Relaxed structures from a DFT study of interstitial C near the interface of SiO2 on 4H-SiC(1-100)

They can include metastable forms and reference structures, such as a clean host or a free molecule. Learned potentials proposed many of the starting structures, and made any amorphous part.

A periodic cell (C81H4O69Si112, charge +2), relaxed in r2SCAN:
266
Lattice="12.3112 0 0 0 10.0772 0 -0.1149 0.7693 25.09" pbc="T T T"
Si 7.629 5.18 0.189
Si 4.537 5.29 0.168
C 7.768 7.084 0.195
C 1.493 7.189 0.227
C 4.608 7.203 0.152
H 3.037 10.041 0.167
Si 10.754 5.152 0.341
Si 1.485 5.298 0.297
C 10.749 7.045 0.369
Si 6.167 7.786 1.041
Si 6.101 2.703 1.13
Si 12.298 2.66 1.149
Si 3.033 2.792 1.113
C 6.081 4.588 1.05
C 9.158 4.551 1.124
Si 3.058 7.772 1.119
Si 9.188 2.707 1.219
C 12.304 4.544 1.162
C 3.039 4.685 1.174
Si 9.219 7.772 1.187
Si 12.286 7.769 1.174
C 3.046 9.64 1.191
C 12.237 9.647 1.188
C 6.171 9.668 1.152
C 9.196 9.665 1.173
Si 1.501 0.205 2.031
Si 4.597 0.215 2.01
C 1.532 2.097 2.024
C 4.556 2.112 1.999
Si 7.668 0.202 2.08
Si 10.726 0.197 2.088
C 7.637 2.097 2.065
C 10.746 2.091 2.07
C 6.15 7.128 2.845
Si 6.112 5.228 2.864
Si 9.182 5.223 2.905
Si 12.281 5.21 2.931
Si 3.045 5.261 2.933
C 3.052 7.149 2.911
C 9.208 7.119 2.94
C 12.284 7.111 2.935
Si 1.513 2.716 3.804
Si 4.572 2.72 3.787
Si 7.652 2.717 3.821
Si 10.741 2.713 3.828
C 1.507 4.605 3.826
C 4.586 4.61 3.796
C 7.646 4.604 3.796
C 10.725 4.601 3.811
Si 7.664 7.747 3.796
Si 10.746 7.743 3.822
Si 1.509 7.759 3.806
Si 4.604 7.764 3.765
C 1.5 9.646 3.817
C 7.668 9.635 3.843
C 4.597 9.651 3.798
C 10.734 9.632 3.852
Si 3.049 0.196 4.684
Si 6.124 0.198 4.697
Si 9.2 0.192 4.727
Si 12.278 0.195 4.712
C 3.045 2.09 4.694
C 6.112 2.091 4.692
C 9.198 2.09 4.722
C 12.281 2.092 4.709
Si 1.492 5.236 5.587
Si 4.583 5.238 5.563
Si 7.656 5.236 5.569
Si 10.729 5.235 5.583
C 1.498 7.131 5.592
C 4.593 7.134 5.563
C 7.665 7.128 5.581
C 10.738 7.126 5.603
Si 3.043 7.755 6.448
Si 3.037 2.713 6.458
Si 6.12 2.713 6.452
Si 9.202 2.713 6.491
Si 12.271 2.717 6.476
C 3.036 4.602 6.462
C 6.12 4.601 6.457
C 9.194 4.603 6.484
C 12.258 4.606 6.49
Si 6.131 7.755 6.451
Si 9.201 7.754 6.474
Si 12.27 7.754 6.486
C 3.046 9.643 6.476
C 6.128 9.641 6.482
C 9.203 9.642 6.512
C 12.274 9.641 6.497
C 4.587 2.086 7.333
Si 4.59 10.275 7.346
C 1.494 2.091 7.358
C 7.653 2.089 7.371
C 10.744 2.097 7.405
Si 1.504 10.274 7.361
Si 7.66 10.273 7.372
Si 10.745 10.275 7.39
Si 3.017 5.231 8.22
Si 6.109 5.236 8.208
C 3.033 7.128 8.232
C 6.136 7.128 8.237
Si 9.204 5.236 8.251
Si 12.247 5.236 8.264
C 9.202 7.128 8.265
C 12.255 7.129 8.285
Si 1.482 2.711 9.119
Si 4.582 2.696 9.082
Si 7.653 2.697 9.137
C 1.472 4.601 9.137
C 4.57 4.587 9.087
C 7.641 4.593 9.118
Si 1.496 7.755 9.133
Si 4.584 7.761 9.069
Si 7.674 7.762 9.127
C 4.597 9.638 9.135
Si 10.749 2.72 9.187
C 10.713 4.613 9.215
Si 10.719 7.758 9.179
C 1.501 9.641 9.15
C 7.667 9.641 9.173
C 10.748 9.647 9.184
C 3.043 2.06 9.929
C 6.105 2.076 10.031
C 9.188 2.084 10.042
Si 3.052 10.245 10.007
C -0.014 2.11 10.118
Si 6.124 10.246 10.05
Si -0.019 10.282 10.068
Si 9.211 10.277 10.051
Si 4.513 5.263 10.803
Si 7.694 5.266 10.829
C 4.58 7.135 10.822
Si 1.454 5.248 10.899
C 1.491 7.139 10.925
C 7.692 7.138 10.939
Si 10.716 5.257 11.014
C 10.69 7.154 11.009
Si 3.032 2.708 11.626
C 3.009 4.604 11.72
C 6.045 4.646 11.744
Si 3.074 7.728 11.744
Si 6.097 7.693 11.71
Si 6.059 2.708 11.781
Si 9.202 2.683 11.804
C 9.117 4.557 11.835
Si -0.043 7.768 11.816
C 3.07 9.591 11.801
Si -0.005 2.772 11.93
C 12.254 4.661 11.936
Si 9.178 7.834 11.902
C -0.01 9.637 11.868
C 6.139 9.577 11.907
C 9.222 9.697 11.865
C 4.515 2.104 12.626
C 1.62 2.066 12.69
C 7.603 2.13 12.691
C 10.736 2.111 12.708
Si 1.566 10.233 12.698
Si 4.565 10.274 12.711
Si 7.676 10.301 12.749
Si 10.794 10.333 12.73
C 6.35 5.332 12.952
O 6.186 6.63 13.119
O 3.294 6.962 13.197
O 8.935 4.89 13.279
O 12.212 7.111 13.329
Si 2.992 5.371 13.422
Si 0.075 5.508 13.629
O 9.037 7.572 13.595
H 10.674 2.467 13.745
O 2.149 2.539 13.994
O 7.43 2.798 14.005
Si 7.554 4.425 14.061
H 4.553 9.848 14.128
Si 3.792 2.823 14.158
O 1.575 5.271 14.18
O 1.695 9.672 14.216
O 4.055 4.465 14.275
O 7.834 9.783 14.32
O 10.891 9.905 14.323
O 11.392 5.062 14.826
Si 8.519 8.428 14.856
O 4.327 2.198 15.52
O 7.243 4.916 15.531
Si 1.784 8.969 15.665
O 2.8 7.701 15.756
Si 11.236 9.479 15.832
O 0.221 8.54 15.984
O 7.639 7.809 16.084
O 9.737 8.721 16.141
Si 11.255 4.62 16.379
O 5.139 6.391 16.412
O 10.947 3.025 16.465
O 2.296 10.089 16.72
Si 6.199 5.203 16.757
Si 4.03 7.501 16.829
O 11.33 0.541 16.936
Si 4.204 2.877 16.99
O 9.948 5.363 16.997
O 2.904 3.842 17.061
O 4.638 9.019 17.067
O 5.478 3.835 17.216
O 0.344 4.873 17.188
Si 8.485 8.344 17.403
Si 11.639 2.007 17.525
O 0.898 2.361 17.645
Si 3.594 10.133 17.714
Si 1.484 3.874 17.829
O 4.152 1.563 17.938
O 7.245 5.566 17.918
O 7.828 9.667 18.037
Si 8.843 5.557 18.182
O 3.334 7.058 18.223
O 9.013 7.214 18.419
O 11.054 2.177 19.003
O 9.072 4.356 19.246
O 3.177 9.557 19.163
O 1.787 4.255 19.36
Si 3.378 7.989 19.562
O 9.657 9.812 19.627
Si 8.081 10.239 19.602
O 7.949 1.81 19.837
O 4.877 7.815 20.127
O 11.744 8.147 20.313
Si 8.636 3.25 20.409
O 2.136 7.562 20.47
O 7.07 9.33 20.522
Si 11.327 2.148 20.613
Si 10.739 9.359 20.755
Si 1.235 4.325 20.884
O 0.414 5.723 21.036
O 0.24 3.068 21.087
Si 0.65 7.327 21.062
Si 6.141 8.076 21.096
O 11.608 10.695 21.064
O 9.949 2.748 21.21
O 6.973 6.687 21.231
O 7.814 4.192 21.46
O 2.486 4.162 21.925
O 9.711 8.965 21.925
Si 7.822 5.663 22.181
O 9.267 6.429 22.354
O 5.498 8.329 22.543
O 0.629 7.904 22.555
Si 9.4 7.898 23.069
O 2.939 8.969 23.102
Si 2.767 4.516 23.482
Si 1.409 8.799 23.636
Si 4.473 8.937 23.615
O 4.113 5.429 23.748
O 7.313 5.484 23.715
O 0.769 10.31 23.678
O 4.97 10.501 23.726
O 7.649 0.908 23.847
O 10.495 0.877 23.879
O 1.472 5.425 23.887
O 8.017 8.249 23.891
H 10.693 5.502 24.022
O 10.676 8.14 24.042
Si 6.173 1.129 24.544
Si 11.984 1.044 24.557
Si 9.072 1.217 24.591
O 2.87 3.268 24.558
O 5.963 2.739 24.74
O -0.093 2.664 24.761
O 9.081 2.839 24.808

A periodic cell (C81H4O69Si112, charge +1, net moment 1 μB), relaxed in r2SCAN:
266
Lattice="12.3112 0 0 0 10.0772 0 -0.1149 0.7693 25.09" pbc="T T T"
C 4.611 7.21 0.15
Si 7.629 5.183 0.188
Si 4.535 5.297 0.171
C 7.767 7.088 0.2
C 1.495 7.201 0.232
H 3.041 10.053 0.174
Si 10.754 5.161 0.348
Si 1.485 5.311 0.308
C 10.749 7.053 0.37
Si 6.168 7.793 1.046
Si 6.101 2.713 1.139
Si 3.033 2.803 1.127
C 6.08 4.597 1.056
C 9.158 4.561 1.131
Si 3.061 7.783 1.121
Si 9.189 2.717 1.228
Si 12.3 2.671 1.161
C -0.006 4.556 1.173
C 3.04 4.697 1.184
Si 9.219 7.779 1.192
Si 12.287 7.781 1.178
C 3.048 9.652 1.198
C 6.172 9.676 1.16
C 9.197 9.675 1.18
C 12.239 9.659 1.195
Si 1.503 0.216 2.039
Si 4.598 0.225 2.02
C 1.533 2.108 2.037
C 4.557 2.123 2.012
Si 7.668 0.211 2.087
Si 10.727 0.207 2.095
C 7.637 2.107 2.074
C 10.746 2.102 2.079
Si 6.112 5.24 2.871
Si 9.182 5.235 2.912
Si 12.283 5.223 2.941
Si 3.047 5.274 2.943
C 6.15 7.14 2.852
C 9.209 7.131 2.947
C 12.287 7.124 2.942
C 3.055 7.162 2.916
Si 1.515 2.729 3.818
Si 4.574 2.734 3.801
Si 7.652 2.73 3.832
Si 10.741 2.726 3.838
C 1.509 4.618 3.835
C 4.588 4.624 3.807
C 7.645 4.618 3.803
C 10.727 4.614 3.817
Si 1.514 7.771 3.817
Si 4.605 7.777 3.776
Si 7.665 7.76 3.805
Si 10.748 7.756 3.831
C 7.669 9.648 3.85
C 1.502 9.659 3.825
C 4.598 9.665 3.807
C 10.736 9.645 3.858
Si 3.05 0.208 4.697
Si 6.125 0.213 4.708
Si 9.202 0.206 4.735
Si 12.28 0.207 4.721
C 3.049 2.104 4.711
C 6.113 2.107 4.706
C 9.196 2.104 4.732
C 12.283 2.104 4.717
Si 1.494 5.25 5.598
Si 10.732 5.249 5.591
Si 4.585 5.254 5.576
Si 7.657 5.252 5.579
C 1.507 7.145 5.605
C 7.664 7.144 5.59
C 10.741 7.14 5.61
C 4.595 7.15 5.573
Si 3.042 2.728 6.48
Si 6.122 2.733 6.472
Si 9.201 2.73 6.504
Si 12.273 2.729 6.485
C 3.036 4.618 6.472
C 6.12 4.621 6.469
C 9.198 4.619 6.485
C 12.261 4.619 6.496
Si 3.052 7.771 6.472
Si 6.13 7.774 6.466
Si 9.202 7.771 6.485
Si 12.275 7.766 6.497
C 3.047 9.659 6.485
C 6.129 9.661 6.489
C 9.204 9.66 6.514
C 12.277 9.653 6.503
C 1.495 2.102 7.369
C 4.595 2.106 7.363
C 7.65 2.115 7.393
C 10.746 2.109 7.406
Si 1.503 10.284 7.376
Si 4.589 10.291 7.358
Si 7.664 10.297 7.381
Si 10.747 10.287 7.398
Si 3.014 5.25 8.231
Si 6.117 5.261 8.225
C 6.138 7.151 8.248
Si 12.249 5.247 8.274
Si 9.207 5.256 8.254
C 3.05 7.147 8.265
C 9.201 7.15 8.27
C 12.264 7.139 8.287
Si 1.479 2.718 9.134
Si 4.586 2.729 9.12
C 1.473 4.609 9.147
C 4.562 4.618 9.091
C 7.658 4.631 9.121
Si 4.611 7.778 9.126
Si 7.668 7.792 9.143
C 4.597 9.661 9.137
Si 7.662 2.74 9.168
Si 10.75 2.73 9.188
C 10.715 4.622 9.213
Si 1.5 7.764 9.152
Si 10.725 7.766 9.183
C 1.496 9.65 9.163
C 7.668 9.674 9.165
C 10.752 9.655 9.185
C 3.043 2.069 9.942
C 9.196 2.092 10.036
Si 3.05 10.249 10.018
Si 6.122 10.29 10.036
C -0.02 2.115 10.12
C 6.116 2.137 10.095
Si -0.027 10.286 10.092
Si 9.218 10.285 10.059
Si 4.465 5.289 10.809
Si 7.711 5.346 10.83
Si 1.441 5.246 10.919
C 1.498 7.135 10.936
C 4.63 7.156 10.911
C 7.689 7.201 10.938
Si 10.713 5.257 11.019
C 10.705 7.15 10.993
Si 3.008 2.703 11.641
C 6.071 4.828 11.618
C 2.999 4.598 11.742
Si 9.214 2.671 11.796
C 9.104 4.553 11.828
Si 3.077 7.719 11.775
Si -0.044 7.77 11.82
C 3.053 9.579 11.8
C 6.124 9.678 11.806
Si 6.041 2.537 11.941
Si -0.03 2.762 11.938
C 12.241 4.654 11.944
Si 6.161 7.796 11.857
Si 9.195 7.826 11.886
C -0.025 9.633 11.889
C 9.237 9.687 11.855
C 4.439 2.047 12.675
C 1.585 2.059 12.68
C 10.728 2.093 12.728
Si 1.552 10.226 12.708
Si 4.55 10.234 12.705
Si 7.675 10.258 12.709
C 7.684 2.051 12.766
C 6.259 4.281 12.799
Si 10.772 10.298 12.809
O 3.284 6.944 13.223
O 8.911 4.843 13.274
O 12.209 7.11 13.322
Si 2.977 5.359 13.455
O 6.391 7.424 13.477
O 8.976 7.508 13.503
Si 0.055 5.514 13.64
H 10.659 2.479 13.754
O 2.064 2.543 13.991
Si 7.609 4.174 14.022
H 4.598 9.756 14.1
O 7.771 2.549 14.15
Si 3.699 2.786 14.196
O 1.551 5.271 14.192
O 7.615 9.644 14.216
O 1.743 9.699 14.225
O 3.981 4.415 14.334
Si 7.668 8.015 14.37
O 10.852 9.837 14.374
O 11.374 5.077 14.83
O 7.111 4.93 15.317
O 4.189 2.107 15.544
O 2.825 7.711 15.74
Si 1.786 8.967 15.669
Si 11.221 9.398 15.899
O 7.69 7.737 15.966
O 0.259 8.489 15.95
Si 11.263 4.648 16.391
O 5.121 6.371 16.393
O 10.998 3.05 16.46
Si 6.165 5.146 16.637
O 9.977 8.655 16.567
O 2.3 10.072 16.746
O 11.549 0.583 16.83
Si 4.031 7.491 16.823
Si 4.162 2.839 16.994
O 9.952 5.356 17.013
O 5.471 3.76 17.079
O 2.924 3.877 17.111
O 4.645 9.002 17.093
O 0.361 4.923 17.189
Si 8.558 8.331 17.263
Si 11.698 2.011 17.493
O 0.935 2.422 17.709
Si 3.594 10.112 17.736
O 7.236 5.39 17.782
Si 1.493 3.938 17.857
O 4.139 1.548 17.975
O 7.806 9.617 17.957
Si 8.797 5.542 18.149
O 3.318 7.038 18.209
O 8.825 7.169 18.395
O 11.047 2.132 18.958
O 9.031 4.351 19.24
O 3.181 9.528 19.188
O 1.786 4.34 19.387
Si 8.047 10.192 19.5
Si 3.356 7.951 19.558
O 9.623 9.788 19.608
O 7.922 1.778 19.786
O 4.84 7.745 20.15
O 11.709 8.124 20.326
Si 8.606 3.219 20.368
O 2.1 7.525 20.454
O 7.035 9.301 20.462
Si 11.307 2.123 20.562
Si 10.7 9.348 20.73
Si 1.202 4.327 20.896
O 0.219 3.053 21.043
O 11.585 10.676 21.041
O 0.371 5.714 21.099
Si 0.619 7.317 21.069
Si 6.131 8.056 21.069
O 9.928 2.718 21.163
O 6.959 6.665 21.243
O 7.809 4.16 21.462
O 2.45 4.144 21.947
O 9.69 8.964 21.926
Si 7.818 5.637 22.173
O 9.256 6.419 22.364
O 5.505 8.348 22.526
O 0.63 7.918 22.557
Si 9.387 7.894 23.064
O 2.944 8.977 23.104
Si 2.753 4.517 23.492
Si 1.412 8.809 23.634
Si 4.482 8.941 23.603
O 7.314 5.472 23.72
O 0.776 10.323 23.687
O 4.971 10.508 23.734
O 4.102 5.43 23.755
O 7.649 0.918 23.858
O 10.498 0.886 23.889
O 1.466 5.433 23.903
O 8.01 8.255 23.898
H 10.697 5.505 24.031
O 10.664 8.141 24.042
Si 6.173 1.136 24.551
Si 11.988 1.056 24.563
Si 9.074 1.225 24.597
O 2.865 3.273 24.574
O -0.09 2.675 24.772
O 5.96 2.746 24.751
O 9.083 2.847 24.818

A periodic cell (C81H4O69Si112), relaxed in r2SCAN:
266
Lattice="12.3112 0 0 0 10.0772 0 -0.1149 0.7693 25.09" pbc="T T T"
Si 7.636 5.165 0.183
Si 4.543 5.274 0.166
C 7.773 7.07 0.208
C 1.506 7.181 0.241
C 4.62 7.188 0.152
H 3.053 10.026 0.172
Si 10.765 5.143 0.344
Si 1.495 5.291 0.311
C 10.755 7.035 0.371
C 6.09 4.573 1.049
Si 6.112 2.689 1.135
Si 3.043 2.78 1.116
C 9.168 4.539 1.123
Si 3.073 7.759 1.129
Si 6.177 7.769 1.055
Si 0 2.649 1.157
Si 9.201 2.695 1.223
C 0.005 4.535 1.171
C 3.051 4.673 1.179
Si 9.228 7.756 1.2
Si 12.296 7.759 1.182
C 3.06 9.627 1.197
C 12.25 9.637 1.192
C 6.183 9.652 1.159
C 9.209 9.651 1.178
Si 1.516 0.192 2.039
Si 4.609 0.201 2.02
C 1.545 2.085 2.027
C 4.567 2.099 2.001
Si 7.681 0.187 2.088
Si 10.74 0.184 2.094
C 7.65 2.083 2.066
C 10.76 2.079 2.07
Si -0.011 5.198 2.945
Si 3.063 5.247 2.943
Si 6.127 5.213 2.872
Si 9.198 5.209 2.912
C -0.008 7.099 2.942
C 3.072 7.135 2.917
C 6.165 7.113 2.854
C 9.225 7.105 2.949
Si 1.532 2.703 3.812
Si 4.587 2.706 3.795
Si 7.669 2.702 3.826
Si 10.76 2.7 3.832
C 1.53 4.593 3.838
C 4.602 4.596 3.803
C 7.662 4.59 3.798
C 10.746 4.587 3.813
Si 1.532 7.744 3.822
Si 4.621 7.749 3.783
Si 7.681 7.732 3.811
Si 10.765 7.729 3.836
C 1.518 9.632 3.82
C 4.612 9.637 3.803
C 7.685 9.62 3.845
C 10.754 9.618 3.852
Si -0.012 0.181 4.72
Si 3.066 0.18 4.698
Si 6.141 0.182 4.707
Si 9.221 0.177 4.732
C -0.01 2.078 4.708
C 3.061 2.077 4.699
C 6.128 2.076 4.689
C 9.218 2.075 4.715
Si 1.525 5.222 5.612
Si 4.606 5.222 5.58
Si 7.677 5.22 5.582
Si 10.757 5.22 5.593
C 1.531 7.116 5.607
C 4.616 7.119 5.572
C 7.685 7.113 5.59
C 10.765 7.111 5.61
Si -0.014 2.702 6.482
Si 3.06 2.7 6.471
Si 6.14 2.698 6.457
Si 9.228 2.699 6.489
C -0.021 4.592 6.494
C 3.07 4.591 6.494
C 6.136 4.586 6.461
C 9.223 4.589 6.477
Si -0.011 7.738 6.502
Si 3.078 7.737 6.483
Si 6.151 7.739 6.474
Si 9.226 7.738 6.491
C -0.011 9.626 6.496
C 3.065 9.626 6.479
C 6.147 9.626 6.48
C 9.23 9.626 6.503
C 4.604 2.072 7.329
C 7.68 2.072 7.348
C 1.517 2.076 7.363
C 10.772 2.082 7.392
Si 1.526 10.258 7.377
Si 4.606 10.253 7.357
Si 7.687 10.256 7.37
Si 10.77 10.26 7.394
Si 6.139 5.217 8.229
C 6.162 7.109 8.247
Si -0.025 5.22 8.278
Si 3.073 5.217 8.283
Si 9.23 5.22 8.258
C -0.015 7.114 8.288
C 3.082 7.112 8.272
C 9.231 7.114 8.27
Si 1.51 2.694 9.136
Si 4.61 2.696 9.082
Si 7.682 2.696 9.115
C 7.674 4.585 9.085
Si 4.641 7.724 9.149
C 4.613 9.608 9.128
C 7.696 9.623 9.145
Si 10.777 2.707 9.181
C 1.51 4.585 9.157
C 4.627 4.586 9.168
C 10.755 4.598 9.201
Si 1.535 7.739 9.156
Si 7.695 7.739 9.154
Si 10.754 7.742 9.185
C 1.523 9.626 9.158
C 10.779 9.631 9.173
C 3.074 2.045 9.931
C 6.126 2.057 9.955
C 9.22 2.065 10.001
Si 3.079 10.224 10.019
Si 6.146 10.248 10.003
Si 9.235 10.261 10.039
C 0.009 2.096 10.118
Si -0.002 10.268 10.085
Si 7.674 5.226 10.827
Si 1.506 5.233 10.929
C 1.542 7.124 10.936
C 4.684 7.104 10.941
C 7.704 7.121 10.942
Si 4.667 5.213 10.982
Si 10.751 5.249 11.006
C 10.739 7.143 10.997
Si 3.067 2.698 11.633
Si 6.093 2.664 11.705
C 9.156 4.547 11.729
Si 9.238 2.673 11.765
C 6.235 4.541 11.844
C 3.058 4.586 11.758
Si 3.128 7.697 11.786
Si -0.004 7.762 11.816
C 3.093 9.569 11.809
C 6.154 9.649 11.778
C 9.241 9.678 11.828
Si 0.013 2.759 11.944
C -0.025 4.652 11.945
Si 6.198 7.774 11.85
Si 9.202 7.803 11.881
C 0.003 9.628 11.88
C 4.554 2.087 12.611
C 7.634 2.089 12.587
C 1.648 2.056 12.677
C 10.753 2.087 12.706
Si 1.583 10.23 12.697
Si 4.613 10.27 12.67
Si 7.672 10.307 12.666
Si 10.776 10.293 12.771
O 8.755 4.939 13.095
O 3.291 6.933 13.247
O -0.034 7.111 13.322
Si 7.215 4.444 13.496
Si 3.011 5.339 13.465
O 6.424 7.434 13.49
O 9.003 7.558 13.521
Si 0.092 5.513 13.645
H 10.655 2.47 13.732
O 7.345 2.809 13.827
O 2.187 2.518 13.98
H 4.639 9.817 14.078
Si 3.832 2.796 14.154
O 1.582 5.231 14.21
O 1.705 9.737 14.233
O 7.623 9.706 14.191
O 4.077 4.436 14.318
O 10.808 9.834 14.337
Si 7.689 8.082 14.357
O 11.371 5.14 14.831
C 7.125 4.824 15.342
O 4.304 2.184 15.554
Si 1.699 9.031 15.679
O 8.2 4.402 15.763
O 2.729 7.775 15.759
Si 11.157 9.466 15.875
O 7.668 7.784 15.955
O 0.181 8.545 15.966
Si 11.228 4.761 16.404
O 10.92 3.175 16.507
O 4.982 6.466 16.468
O 9.917 8.766 16.588
O 11.502 0.699 16.73
Si 6.003 5.25 16.787
O 2.188 10.132 16.778
Si 3.903 7.588 16.864
Si 4.101 2.9 16.999
O 2.83 3.901 17.005
O 10.026 5.56 17.121
O 4.533 9.087 17.135
O 0.345 5.009 17.185
O 5.34 3.869 17.311
Si 8.507 8.394 17.268
Si 11.624 2.09 17.474
O 0.854 2.494 17.741
Si 1.449 3.998 17.83
Si 3.475 10.189 17.772
O 7.123 5.563 17.881
O 4.006 1.625 17.994
O 7.747 9.68 17.961
Si 8.733 5.616 18.125
O 3.183 7.137 18.247
O 8.764 7.252 18.41
O 10.966 2.108 18.941
O 8.956 4.373 19.174
O 3.093 9.611 19.239
O 1.807 4.389 19.359
Si 8.007 10.229 19.503
Si 3.295 8.034 19.596
O 9.579 9.805 19.621
O 7.889 1.809 19.791
O 4.8 7.813 20.135
Si 8.572 3.262 20.33
O 11.682 8.158 20.361
Si 11.267 2.156 20.533
O 2.078 7.587 20.53
O 7.002 9.337 20.473
Si 10.66 9.38 20.744
Si 1.199 4.348 20.859
O 0.205 3.077 20.968
O 9.905 2.792 21.133
O 0.362 5.73 21.079
Si 0.587 7.337 21.096
Si 6.103 8.082 21.056
O 11.534 10.717 21.051
O 6.93 6.69 21.225
O 7.779 4.195 21.434
O 2.43 4.146 21.931
O 9.661 8.992 21.947
Si 7.794 5.663 22.154
O 9.236 6.438 22.345
O 5.488 8.337 22.524
O 0.596 7.896 22.6
Si 9.37 7.902 23.068
O 2.939 8.956 23.113
Si 2.748 4.506 23.479
Si 4.478 8.925 23.613
O 4.101 5.415 23.744
O 7.308 5.481 23.706
Si 1.41 8.789 23.65
O 0.784 10.307 23.687
O 4.972 10.491 23.739
O 7.657 0.897 23.857
O 10.507 0.87 23.888
O 1.467 5.423 23.9
O 7.994 8.247 23.906
H 10.709 5.497 24.024
O 10.646 8.134 24.046
Si 11.995 1.038 24.563
Si 6.181 1.113 24.553
Si 9.082 1.203 24.598
O 2.867 3.26 24.558
O 5.971 2.723 24.745
O -0.08 2.657 24.765
O 9.092 2.826 24.811
